Relaxed surfaces of TiZn5Ni6 (Cmmm)

Miller indices refer to the conventional cell with roughly a = 16.1 Å, b = 5.4 Å, c = 3.3 Å. A slab's termination, or an adsorbate's site, needn't be the most stable one. Unless it was free, the lattice is the bulk crystal's, which may come from another functional.

A (021) slab (30 Ni, 5 Ti and 25 Zn atoms), relaxed in r2SCAN:
60
Lattice="8.4838 0 0 4.2419 8.0476 0 0 0 23.0277" pbc="T T F"
Zn 0.666 0 7.209
Zn 9.187 2.695 7.233
Zn 4.954 2.75 7.234
Zn 9.196 5.297 7.234
Zn 4.945 5.352 7.233
Ti 4.949 0 7.308
Ni 2.831 1.356 7.438
Ni 7.073 6.691 7.438
Ni 7.032 1.37 7.521
Ni 2.841 4.049 7.497
Ni 7.083 3.998 7.497
Ni 11.274 6.677 7.521
Ti 2.481 0 9.355
Ni 4.617 1.339 9.372
Ni 8.852 1.34 9.411
Ni 4.615 4.031 9.415
Ni 8.857 4.017 9.415
Ni 4.61 6.708 9.411
Ni 8.859 6.708 9.372
Zn 6.696 0 9.487
Zn 2.48 2.717 9.463
Zn 6.709 2.704 9.501
Zn 6.722 5.331 9.463
Zn 10.95 5.343 9.501
Ti 0 0 11.514
Zn 4.242 0 11.514
Ni 2.116 1.332 11.474
Zn 4.242 2.701 11.514
Zn 8.484 2.716 11.514
Ni 2.121 4.024 11.514
Ni 6.363 4.024 11.514
Zn 4.242 5.332 11.514
Zn 8.484 5.347 11.514
Ni 6.358 6.715 11.474
Ni 6.368 1.332 11.553
Ni 10.609 6.715 11.553
Zn 1.788 0 13.541
Zn 1.775 2.704 13.526
Zn 6.017 5.343 13.526
Ni 8.116 1.34 13.617
Zn 6.004 2.717 13.564
Ni 3.869 4.031 13.613
Ni 8.111 4.017 13.613
Zn 10.246 5.331 13.564
Ni 3.874 6.708 13.617
Ti 6.003 0 13.673
Ni 3.867 1.339 13.655
Ni 8.109 6.708 13.655
Ni 1.451 1.37 15.507
Ni 5.643 4.049 15.531
Ni 9.885 3.998 15.531
Ni 5.693 6.677 15.507
Ni 5.653 1.356 15.59
Ni 9.895 6.691 15.59
Ti 3.535 0 15.719
Zn 7.817 0 15.819
Zn 7.781 2.695 15.795
Zn 3.53 2.75 15.793
Zn 7.772 5.297 15.793
Zn 3.539 5.352 15.795

A (601) slab (30 Ni, 5 Ti and 25 Zn atoms), relaxed in r2SCAN:
60
Lattice="5.3809 0 0 2.6904 12.7107 0 0 0 23.0643" pbc="T T F"
Zn 2.69 2.398 7.222
Zn 5.381 10.842 7.212
Zn 2.69 10.862 7.229
Ti 5.38 2.397 7.343
Zn 5.381 6.622 7.299
Zn 2.69 6.675 7.297
Ni 1.361 0.28 7.466
Ni 4.019 0.28 7.466
Ni 1.384 4.495 7.538
Ni 3.997 4.495 7.538
Ni 4.056 8.771 7.533
Ni 6.705 8.771 7.533
Ni 1.332 2.087 9.41
Ni 4.048 2.087 9.41
Ni 1.345 6.299 9.43
Ni 4.036 6.298 9.43
Ni 4.028 10.541 9.424
Ni 6.733 10.541 9.424
Ti 2.69 12.659 9.4
Zn 2.69 4.188 9.532
Zn 5.381 4.187 9.503
Zn 2.69 8.372 9.482
Zn 5.381 8.373 9.504
Zn 5.381 12.657 9.491
Zn 5.381 1.712 11.539
Ni 1.345 3.817 11.532
Ni 4.036 3.817 11.532
Zn 2.69 5.922 11.525
Zn 5.381 5.915 11.511
Ti 2.69 10.172 11.532
Zn 5.381 10.172 11.532
Ni 4.023 12.293 11.511
Ni 6.739 12.293 11.511
Zn 2.69 1.718 11.553
Ni 4.023 8.051 11.553
Ni 6.739 8.051 11.553
Zn 5.381 3.445 13.532
Ni 1.345 1.335 13.634
Ni 4.035 1.335 13.634
Zn 2.69 3.446 13.561
Zn 5.381 7.687 13.573
Ni 4.029 9.803 13.64
Ni 6.733 9.803 13.641
Zn 2.691 11.972 13.583
Zn 5.381 11.972 13.56
Ni 1.358 5.547 13.655
Ni 4.023 5.547 13.654
Ti 2.691 7.685 13.665
Ni 1.307 3.139 15.526
Ni 4.075 3.139 15.527
Ni 4.057 11.573 15.532
Ni 6.706 11.574 15.531
Ni 4.053 7.354 15.598
Ni 6.71 7.353 15.599
Ti 2.691 5.237 15.721
Zn 2.69 1.011 15.765
Zn 5.381 0.959 15.768
Zn 5.382 5.236 15.842
Zn 2.691 9.483 15.835
Zn 5.381 9.502 15.852

A (310) slab (18 Ni, 3 Ti and 15 Zn atoms), relaxed in r2SCAN with the first 12 atoms held:
36
Lattice="3.2795 0 0 0 11.3978 0 0 0 24.245" pbc="T T F"
Zn 0 5.731 11.149
Zn 0 1.905 11.176
Ni 1.64 3.812 11.176
Ni 1.64 7.604 11.176
Zn 0 9.477 11.203
Ni 1.64 11.397 11.176
Ni 1.64 1.911 13.083
Ti 0 3.81 13.076
Ni 1.64 5.71 13.069
Zn 0 7.63 13.056
Ni 1.64 9.509 13.076
Zn 0 11.389 13.096
Zn 0 1.934 7.29
Zn 0 5.704 7.343
Zn 0 9.463 7.282
Ni 1.64 3.81 7.537
Ni 1.64 11.395 7.472
Ni 1.64 7.598 7.559
Ti 0 11.386 9.224
Ni 1.64 1.905 9.28
Zn 0 3.823 9.289
Ni 1.64 5.703 9.275
Zn 0 7.583 9.317
Ni 1.64 9.49 9.289
Zn 0 5.75 14.947
Zn 0 9.516 14.927
Ni 1.64 0.004 14.989
Zn 0 1.883 14.976
Ni 1.64 3.817 14.983
Ni 1.64 7.629 15.012
Ni 1.64 1.941 16.711
Ni 1.64 5.752 16.73
Ni 1.64 9.495 16.725
Zn 0 0.02 16.952
Zn 0 3.838 16.992
Ti 0 7.632 16.991

A (100) slab (24 Ni, 4 Ti and 20 Zn atoms), relaxed in r2SCAN:
48
Lattice="5.3809 0 0 0 6.5591 0 0 0 30.7952" pbc="T T F"
Ni 1.336 1.64 7.695
Ni 4.045 1.64 7.695
Zn 2.69 3.447 8.562
Zn 0 3.468 8.563
Zn 0 6.371 8.563
Zn 2.69 6.391 8.562
Ni 1.321 1.64 10.019
Ni 4.06 1.64 10.019
Ni 1.352 4.919 10.06
Ni 4.029 4.919 10.06
Ti 0 0.011 11.359
Zn 2.69 0.024 11.364
Ti 0 3.269 11.359
Zn 2.69 3.255 11.364
Ni 1.336 1.64 12.72
Ni 4.045 1.64 12.72
Ni 1.346 4.919 12.719
Ni 4.035 4.919 12.719
Zn 2.69 0.001 14.083
Zn 0 3.294 14.088
Zn 2.69 3.278 14.083
Zn 0 6.545 14.088
Ni 1.337 1.64 15.387
Ni 4.044 1.64 15.387
Ni 1.354 4.919 15.408
Ni 4.027 4.919 15.408
Zn 2.69 0.014 16.707
Zn 0 3.281 16.712
Zn 2.69 3.265 16.707
Zn 0 6.558 16.712
Ni 1.344 1.64 18.077
Ni 4.037 1.64 18.077
Ni 1.355 4.919 18.075
Ni 4.026 4.919 18.075
Zn 0 3.304 19.432
Ti 2.69 3.29 19.437
Zn 0 6.535 19.432
Ti 2.69 6.548 19.437
Ni 1.338 1.64 20.735
Ni 4.043 1.64 20.735
Ni 1.369 4.919 20.776
Ni 4.012 4.919 20.776
Zn 0 0.168 22.233
Zn 2.69 0.188 22.232
Zn 0 3.112 22.233
Zn 2.69 3.092 22.232
Ni 1.355 4.919 23.1
Ni 4.026 4.919 23.1
